Relaxed surfaces of Ni3CuGe6 (I4/mmm)

Miller indices refer to the conventional cell with roughly a = 8.4 Å, c = 8.4 Å. A slab's termination, or an adsorbate's site, needn't be the most stable one. Unless it was free, the lattice is the bulk crystal's, which may come from another functional.

A (112) slab (6 Cu, 36 Ge and 18 Ni atoms), relaxed in r2SCAN:
60
Lattice="7.2589 0 0 0 11.5704 0 0 0 24.6442" pbc="T T F"
Ge 4.384 11.55 7.31
Cu 6.052 1.693 7.901
Ge 1.146 1.726 7.955
Ge 1.074 9.691 7.975
Ge 2.907 4.086 8.135
Ge 5.883 5.742 8.101
Ge 2.916 7.39 8.248
Ni 3.507 9.619 8.343
Ni 3.441 1.837 8.398
Ni 1.257 5.739 8.427
Ge 5.691 9.962 9.097
Ge 0.148 3.802 9.28
Ni 4.947 3.714 9.354
Ge 0.18 7.66 9.356
Ni 4.977 7.734 9.403
Ge 2.48 11.453 9.4
Ni 0.081 11.522 9.681
Ge 5.093 1.39 10.011
Ge 4.2 5.722 10.42
Cu 2.746 2.913 10.528
Cu 2.8 8.737 10.539
Ge 1.735 5.764 10.739
Ge 0.584 1.548 11.428
Ge 0.446 10.012 11.549
Ge 5.698 3.816 11.62
Ni 0.84 7.732 11.746
Ge 5.671 7.694 11.69
Ge 3.353 11.533 11.738
Ni 5.847 0.048 11.798
Ni 0.799 3.861 11.772
Ni 4.652 5.737 12.847
Ni 2.441 1.924 12.872
Ge 7.146 5.822 12.907
Ni 2.4 9.623 12.898
Ge 4.801 1.969 13.025
Ge 4.828 9.662 12.954
Ge 2.794 7.343 13.095
Ge 2.656 4.238 13.217
Ge 1.505 0.021 13.905
Cu 0.494 2.873 14.116
Cu 0.44 8.619 14.105
Ge 6.298 0.063 14.224
Ge 5.405 4.396 14.633
Ni 3.159 5.834 14.963
Ge 0.76 5.902 15.245
Ni 5.522 9.622 15.241
Ni 5.552 2.071 15.29
Ge 3.06 9.695 15.288
Ge 3.091 1.983 15.364
Ge 4.807 7.393 15.547
Ni 1.983 0.047 16.217
Ni 7.058 3.949 16.246
Ni 6.992 7.737 16.301
Ge 0.324 9.965 16.396
Ge 4.615 0.043 16.543
Ge 0.333 1.699 16.51
Ge 2.094 4.06 16.689
Cu 4.447 4.092 16.743
Ge 2.166 7.665 16.669
Ge 6.115 5.806 17.334

A (112) slab (6 Cu, 36 Ge and 18 Ni atoms), relaxed in r2SCAN with the first 20 atoms held:
60
Lattice="7.2589 0 0 0 11.5704 0 0 0 23.7162" pbc="T T F"
Cu 2.944 2.893 10.575
Ge 1.717 5.785 10.564
Ge 4.171 5.785 10.586
Cu 2.944 8.678 10.575
Ge 0.525 1.519 11.492
Ge 0.525 10.052 11.492
Ni 5.8 0 11.596
Ni 0.854 3.853 11.742
Ge 5.692 3.877 11.738
Ni 0.854 7.717 11.742
Ge 5.692 7.693 11.738
Ge 3.286 0 11.754
Ni 2.386 1.932 12.902
Ge 4.807 1.908 12.906
Ge 7.213 5.785 12.891
Ni 2.386 9.639 12.902
Ge 4.807 9.662 12.906
Ni 4.699 5.785 13.048
Ge 2.715 4.267 13.152
Ge 2.715 7.304 13.152
Ge 7.186 0 6.619
Ge 4.41 0 7.12
Cu 6.044 1.833 7.846
Cu 6.044 9.737 7.846
Ge 1.21 1.785 8.043
Ge 5.799 5.785 8.045
Ge 1.21 9.786 8.043
Ge 3.001 4.158 8.097
Ge 3.001 7.412 8.097
Ni 3.527 1.904 8.339
Ni 1.303 5.785 8.297
Ni 3.527 9.667 8.339
Ge 0.144 3.89 9.237
Ge 0.144 7.68 9.237
Ge 2.575 0 9.414
Ni 4.998 3.831 9.412
Ni 4.998 7.739 9.412
Ni 0.161 0 9.613
Ge 5.147 1.539 9.971
Ge 5.147 10.031 9.971
Ge 1.507 0 13.95
Cu 0.297 2.681 13.938
Cu 0.297 8.89 13.938
Ge 6.281 0 14.161
Ni 3.067 5.785 14.991
Ni 5.478 1.962 15.208
Ge 5.008 4.342 15.156
Ge 5.008 7.229 15.156
Ni 5.478 9.608 15.208
Ge 3.078 1.89 15.309
Ge 0.46 5.785 15.282
Ge 3.078 9.681 15.309
Ni 7.036 3.757 16.07
Ni 7.036 7.814 16.07
Ni 1.945 0 16.245
Ge 2.101 4.007 16.324
Ge 2.101 7.563 16.324
Ge 0.255 1.588 16.457
Ge 0.255 9.982 16.457
Ge 4.595 0 16.563

A (111) slab (10 Cu, 60 Ge and 30 Ni atoms), relaxed in r2SCAN:
100
Lattice="11.5704 0 0 5.7852 10.5051 0 0 0 26.1761" pbc="T T F"
Ge 11.57 0.338 6.756
Ge 11.57 2.753 7.639
Ge 11.57 5.829 7.68
Ge 9.803 8.946 7.894
Ge 13.338 8.946 7.894
Ge 4.48 1.746 8.136
Ge 7.09 1.746 8.136
Ni 2.045 1.824 8.139
Ni 9.526 1.824 8.139
Ni 5.785 8.655 8.077
Ge 4.117 7.083 8.375
Ge 7.454 7.083 8.375
Cu 9.804 4.256 8.525
Cu 13.337 4.256 8.525
Ge 7.639 10.067 8.516
Ge 15.502 10.067 8.516
Ni 9.695 6.713 8.789
Ni 13.446 6.713 8.789
Ni 11.57 10.268 8.851
Ge 5.785 4.362 9.163
Ge 11.57 7.935 9.564
Ni 5.785 2.001 10.29
Ge 1.783 2.426 10.333
Ge 9.787 2.426 10.333
Ni 3.786 5.663 10.264
Ni 7.784 5.663 10.264
Ge 5.785 9.252 10.396
Cu 8.662 8.272 10.468
Cu 14.478 8.272 10.468
Ge 4.227 0.196 10.613
Ge 7.343 0.196 10.613
Ge 10.112 5.441 10.704
Ge 13.029 5.441 10.704
Ge 5.785 6.807 10.922
Ni 1.918 0.045 10.983
Ni 9.653 0.045 10.983
Ge 3.957 3.377 11.053
Ge 7.614 3.377 11.053
Ni 11.57 3.636 11.524
Ge 11.57 1.216 11.86
Ge 11.57 8.164 11.967
Ni 9.622 9.385 12.624
Ni 13.518 9.385 12.624
Ge 5.785 2.333 12.708
Ge 3.846 5.76 12.654
Ge 7.724 5.76 12.654
Ni 11.57 5.819 12.704
Ge 7.334 9.087 12.839
Ge 15.806 9.087 12.839
Cu 2.837 1.184 13.088
Cu 8.734 1.184 13.088
Ge 10.021 3.787 13.337
Ge 13.12 3.787 13.337
Ge 5.785 0.035 13.468
Ni 5.785 7.054 13.473
Ge 9.632 7.114 13.522
Ge 13.509 7.114 13.522
Ni 3.837 3.488 13.552
Ni 7.733 3.488 13.552
Ge 5.785 4.709 14.209
Ge 11.57 1.152 14.316
Ni 5.785 9.238 14.652
Ge 9.742 9.497 15.123
Ge 13.399 9.497 15.123
Ni 1.918 2.324 15.193
Ni 9.653 2.324 15.193
Ge 11.57 6.066 15.254
Ge 4.326 7.432 15.472
Ge 7.244 7.432 15.472
Ge 4.227 2.172 15.563
Ge 7.343 2.172 15.563
Cu 2.877 4.602 15.708
Cu 8.693 4.602 15.708
Ge 11.57 3.622 15.78
Ge 7.568 10.448 15.843
Ge 15.573 10.448 15.843
Ni 5.785 0.368 15.886
Ni 9.572 7.211 15.912
Ni 13.569 7.211 15.912
Ge 5.785 4.939 16.612
Ge 11.57 8.512 17.013
Ni 5.785 2.606 17.325
Ni 3.909 6.161 17.387
Ni 7.661 6.161 17.387
Ge 1.853 2.806 17.66
Ge 9.717 2.806 17.66
Cu 7.552 8.617 17.651
Cu 15.589 8.617 17.651
Ge 9.902 5.79 17.801
Ge 13.239 5.79 17.801
Ni 2.045 0.544 18.037
Ni 9.526 0.544 18.037
Ge 4.48 0.623 18.04
Ge 7.09 0.623 18.04
Ni 11.57 4.218 18.099
Ge 4.018 3.928 18.282
Ge 7.553 3.928 18.282
Ge 5.785 7.044 18.496
Ge 5.785 10.12 18.538
Ge 11.57 2.031 19.421
